Hf3Zr3Pt4Ni2 (P-1)

This crystal was built from Hf3Pt2Ni (P21/m; itself a constructed crystal) by making a 2 + 2 superlattice of Hf and Zr (010) planes (on the ordered crystal's own axes).

Our DFT code relaxed the cell in r2SCAN, with our DFT code's soft PAW datasets, plane waves to 500 eV, Gaussian smearing of 0.1 eV. A copy was also relaxed with the hybrid HSE06 (our DFT code) and PBEsol (our DFT code).

Computing times, on virtual CPUs of a shared AMD EPYC server
Method | k-points | One run
r2SCAN (our DFT code) | 6×4×4 | 2.8 min on 6 CPUs
r2SCAN (VASP) | 6×4×4 | not given
PBEsol (our DFT code) | 6×4×4 | 1.8 min on 8 CPUs
r2SCAN+rVV10 (our DFT code) | 6×4×4 | 2.4 min on 4 CPUs
HSE06 (our DFT code) | 6×4×4 | 3.6 min on 16 CPUs
One run is the wall time to compute the 24-atom cell from scratch, at fixed geometry with those k-points, plus any analysis of its bands, orbitals and charges, which differs between methods.

The properties listed below are for a state with no moment on Ni. HSE06 tends to make a metal's bands too wide and its moments too large, so a GGA is often nearer to measurement. The density of states is a broadened average over interpolated bands, and can be 20% or more from the value at the Fermi level itself.

data_Hf3Zr3Pt4Ni2
_symmetry_space_group_name_H-M 'P-1'
_symmetry_Int_Tables_number 2
_cell_length_a 5.38
_cell_length_b 8.508
_cell_length_c 9.546
_cell_angle_alpha 89.99
_cell_angle_beta 83.13
_cell_angle_gamma 90
loop_
_atom_site_label
_atom_site_fract_x
_atom_site_fract_y
_atom_site_fract_z
Ni1 0.7304 0.3733 0.1326
Ni2 0.2668 0.1234 0.8655
Zr1 0.1038 0.3727 0.7214
Hf1 0.8945 0.1227 0.2792
Zr2 0.229 0.3721 0.0462
Hf2 0.2307 0.8779 0.0452
Zr3 0.3827 0.3758 0.3765
Hf3 0.6201 0.1258 0.6224
Pt1 0.4112 0.6271 0.1884
Pt2 0.4112 0.123 0.1918
Pt3 0.1541 0.6264 0.5358
Pt4 0.1589 0.1236 0.5333

At 0 K, the machine-learned potential SevenNet-l3i5 finds no imaginary vibration in a supercell of 48 atoms.

Property | Method and value
Formation energy (eV/atom) | r2SCAN gives −0.953, HSE06 gives −0.989, PBEsol gives −0.887
Volume per atom (Å³) | r2SCAN gives 18.08, HSE06 gives 18.03, PBEsol gives 17.69
Density of states within 0.4 eV of E_F (states/eV per atom) | r2SCAN gives 0.66, HSE06 gives 0.52, PBEsol gives 0.72

It has no band gap in r2SCAN. It has none in HSE06 either.